Relaxed surfaces of CoCuAl3 (P3m1)

Miller indices refer to the conventional cell with roughly a = 4.0 Å, c = 4.8 Å. A slab's termination, or an adsorbate's site, needn't be the most stable one. Unless it was free, the lattice is the bulk crystal's, which may come from another functional.

A (10-10) slab (12 Al, 4 Co and 4 Cu atoms), relaxed in r2SCAN with the first 7 atoms held:
20
Lattice="4.0429 0 0 0 4.8965 0 0 0 26.978" pbc="T T F"
Co 0 0.01 11.738
Al 0 2.461 11.738
Cu 2.021 1.424 12.905
Al 2.021 3.891 12.905
Al 0 0.46 14.073
Co 2.021 0.01 15.24
Al 2.021 2.461 15.24
Al 0 0.22 7.116
Al 2.021 2.498 8.144
Co 2.021 0.048 8.206
Cu 0 1.434 9.379
Al 0 3.882 9.459
Al 2.021 0.495 10.545
Cu 0 1.427 16.412
Al 0 3.884 16.452
Al 2.021 0.476 17.53
Al 0 2.436 18.821
Co 0 4.893 18.788
Al 2.021 3.892 19.746
Cu 2.021 1.411 19.775

A (10-11) slab (15 Al, 5 Co and 5 Cu atoms), relaxed in r2SCAN with the first 9 atoms held:
25
Lattice="4.0429 0 0 2.0215 6.0195 0 0 0 27.3134" pbc="T T F"
Co 2.021 1.954 11.34
Al 4.043 0.45 11.699
Al 2.021 3.948 12.766
Cu 4.043 2.426 13.112
Al 2.021 0.963 13.501
Co 2.021 5.937 14.188
Al 4.043 4.433 14.547
Al 4.043 1.912 15.614
Cu 2.021 0.389 15.96
Al 4.043 1.899 7.31
Cu 2.021 0.384 7.498
Al 2.021 4.997 7.693
Co 4.043 3.998 8.49
Al 2.021 2.521 8.844
Al 4.043 5.967 9.949
Cu 2.021 4.47 10.264
Al 4.043 2.994 10.631
Al 2.021 4.954 16.364
Co 4.043 3.905 17.034
Al 2.021 2.397 17.411
Al 4.043 5.867 18.457
Cu 2.021 4.379 18.84
Al 4.043 3.083 19.33
Co 2.021 1.849 19.738
Al 4.043 0.572 20.034

A (0001) slab (9 Al, 3 Co and 3 Cu atoms), relaxed in r2SCAN with the first 5 atoms held:
15
Lattice="4.0429 0 0 -2.0215 3.5013 0 0 0 27.3996" pbc="T T F"
Al 0 2.334 11.967
Co 0 0 12.982
Al 2.021 1.167 13.433
Cu 0 2.334 14.396
Al 0 0 15.433
Al 0 2.334 7.069
Co 0 0 8.083
Al 2.021 1.167 8.432
Cu 0 2.334 9.516
Al 0 0 10.514
Al 0 2.334 16.888
Co 0 0 17.847
Al 2.021 1.167 18.348
Cu 0 2.334 19.38
Al 0 0 20.202

A (11-20) slab (18 Al, 6 Co and 6 Cu atoms), relaxed in r2SCAN:
30
Lattice="4.8965 0 0 0 7.0025 0 0 0 24.2473" pbc="T T F"
Al 2.451 3.538 6.995
Al 0.49 5.781 7.035
Cu 1.388 1.208 7.114
Al 3.859 1.27 7.146
Co 0.024 3.476 7.152
Al 2.456 6.977 9.048
Al 0.509 2.344 9.125
Al 3.892 4.634 9.059
Cu 1.427 4.673 9.129
Co 0.002 6.984 9.071
Cu 1.426 1.149 11.107
Al 3.889 1.157 11.088
Co 0.015 3.5 11.132
Al 2.471 3.499 11.126
Al 0.439 5.83 11.106
Al 0.439 2.329 13.142
Cu 1.426 4.65 13.14
Co 0.015 7.001 13.115
Al 2.471 7 13.121
Al 3.889 4.658 13.159
Cu 1.427 1.172 15.118
Al 0.509 5.845 15.123
Al 3.892 1.133 15.188
Co 0.002 3.483 15.177
Al 2.456 3.476 15.199
Cu 1.388 4.71 17.133
Al 3.859 4.772 17.101
Co 0.024 6.978 17.096
Al 0.49 2.28 17.212
Al 2.451 0.037 17.253

A (20-21) slab (21 Al, 7 Co and 7 Cu atoms), relaxed in r2SCAN with the first 12 atoms held:
35
Lattice="4.0429 0 0 2.0215 10.4001 0 0 0 25.7351" pbc="T T F"
Cu 4.043 4.38 11.241
Co 2.021 8.052 11.314
Al 2.021 3.08 12.015
Al 4.043 6.703 12.071
Al 2.021 10.36 12.139
Cu 4.043 8.99 12.889
Co 4.043 2.262 12.963
Al 2.021 0.913 13.72
Al 2.021 7.69 13.664
Al 4.043 4.571 13.788
Cu 2.021 3.201 14.538
Co 4.043 6.873 14.611
Al 2.021 9.832 7.07
Al 4.043 6.951 7.443
Co 4.043 9.282 8.043
Cu 2.021 5.513 8.053
Al 4.043 4.207 8.621
Al 2.021 1.185 8.789
Al 2.021 7.884 8.853
Co 2.021 3.456 9.648
Cu 2.021 10.199 9.601
Al 4.043 2.109 10.395
Al 4.043 8.919 10.378
Al 2.021 5.724 10.547
Al 4.043 1.894 15.269
Al 2.021 5.516 15.387
Al 4.043 9.168 15.443
Cu 2.021 7.816 16.2
Co 2.021 1.048 16.29
Al 2.021 10.163 16.911
Al 4.043 6.731 17.029
Al 2.021 3.327 17.134
Cu 4.043 2.062 17.691
Co 2.021 5.637 17.77
Al 4.043 4.515 18.365
